Relaxed structures: Pm-3m ScRh3(111) on P63/mmc Ru(0001)

1 cell of ScRh3(111) on 4 of Ru(0001), with [01-1] along [11-20]; the film is strained by −1.9% and −1.9% in the plane and +1.3% along its normal. The learned potential PET-MAD placed the film on the substrate, for up to three pairs of terminations. DFT then relaxed up to 6 Å on each side of the interface, with the rest of the substrate held and the rest of the film rigid, and the same atoms of each slab alone.

The strained slab of Pm-3m ScRh3(111) alone (18 Rh and 6 Sc atoms), relaxed in r2SCAN+rVV10:
24
Lattice="5.3983 0 0 -2.6992 4.6751 0 0 0 25.6" pbc="T T F"
Sc 1.35 3.886 7.11
Rh 0.014 1.541 7.208
Rh 2.69 1.543 7.212
Rh -1.349 3.898 7.213
Sc 1.344 0.773 9.434
Rh 4.044 0.76 9.399
Rh 0.005 3.116 9.398
Rh 2.679 3.118 9.4
Rh 1.344 2.329 11.658
Sc 4.045 2.33 11.673
Rh -0.008 4.669 11.654
Rh 2.694 4.669 11.657
Rh -0.003 1.548 13.934
Rh 2.695 1.549 13.936
Rh -1.353 3.886 13.936
Sc 1.346 3.886 13.936
Sc 1.342 0.771 16.163
Rh 4.043 0.78 16.198
Rh -0.013 3.102 16.196
Rh 2.703 3.102 16.197
Rh 1.344 2.323 18.391
Rh -0.014 4.674 18.388
Rh 2.7 4.671 18.391
Sc 4.043 2.331 18.489
